Relaxed crystal structures

Co3Ge2 (Pnma), relaxed in r2SCAN:
{"group": "Pnma", "cell": {"a": 6.665, "b": 4.827, "c": 7.817}, "sites": [["Co", "8d", 0.2542, -0.0034, 0.1212], ["Co", "4c", 0.916, 0.25, 0.1245], ["Ge", "4c", 0.5661, 0.25, 0.1049], ["Ge", "4c", 0.0958, 0.25, 0.8623]]}

Co3Ge2 (Pnma), relaxed in PBEsol:
{"group": "Pnma", "cell": {"a": 6.47, "b": 4.924, "c": 7.554}, "sites": [["Co", "8d", 0.247, 0.0028, 0.1227], ["Co", "4c", 0.9155, 0.25, 0.1282], ["Ge", "4c", 0.5617, 0.25, 0.091], ["Ge", "4c", 0.0973, 0.25, 0.8569]]}

Co8Ge (C2/m), relaxed in r2SCAN:
{"group": "C2/m", "cell": {"a": 10.649, "b": 3.542, "c": 10.666, "beta": 90.69}, "sites": [["Ge", "4i", 0.9084, 0, 0.0924], ["Co", "4i", 0.5833, 0, 0.0861], ["Co", "4i", 0.2444, 0, 0.0873], ["Co", "4i", 0.0831, 0, 0.2545], ["Co", "4i", 0.7441, 0, 0.2566], ["Co", "4i", 0.4138, 0, 0.2596], ["Co", "4i", 0.9163, 0, 0.4182], ["Co", "4i", 0.583, 0, 0.4186], ["Co", "4i", 0.2478, 0, 0.4183]]}

Co8Ge (Pmmn), relaxed in r2SCAN:
{"group": "Pmmn", "origin": 2, "cell": {"a": 3.54, "b": 7.527, "c": 7.541}, "sites": [["Ge", "2a", 0.25, 0.25, 0.0852], ["Co", "4e", 0.25, 0.5845, 0.0878], ["Co", "2a", 0.25, 0.25, 0.7446], ["Co", "4e", 0.25, 0.5787, 0.7444], ["Co", "2a", 0.25, 0.25, 0.4229], ["Co", "4e", 0.25, 0.5834, 0.4169]]}

Co9Ge (P21/m), relaxed in r2SCAN:
{"group": "P2_1/m", "cell": {"a": 4.305, "b": 4.066, "c": 12.536, "beta": 90.51}, "sites": [["Ge", "2e", 0.1104, 0.25, 0.94], ["Co", "2e", 0.5862, 0.25, 0.0518], ["Co", "2e", 0.0748, 0.25, 0.1552], ["Co", "2e", 0.571, 0.25, 0.2538], ["Co", "2e", 0.077, 0.25, 0.3511], ["Co", "2e", 0.5825, 0.25, 0.4502], ["Co", "2e", 0.0856, 0.25, 0.5486], ["Co", "2e", 0.5896, 0.25, 0.6462], ["Co", "2e", 0.0958, 0.25, 0.7414], ["Co", "2e", 0.6069, 0.25, 0.8435]]}
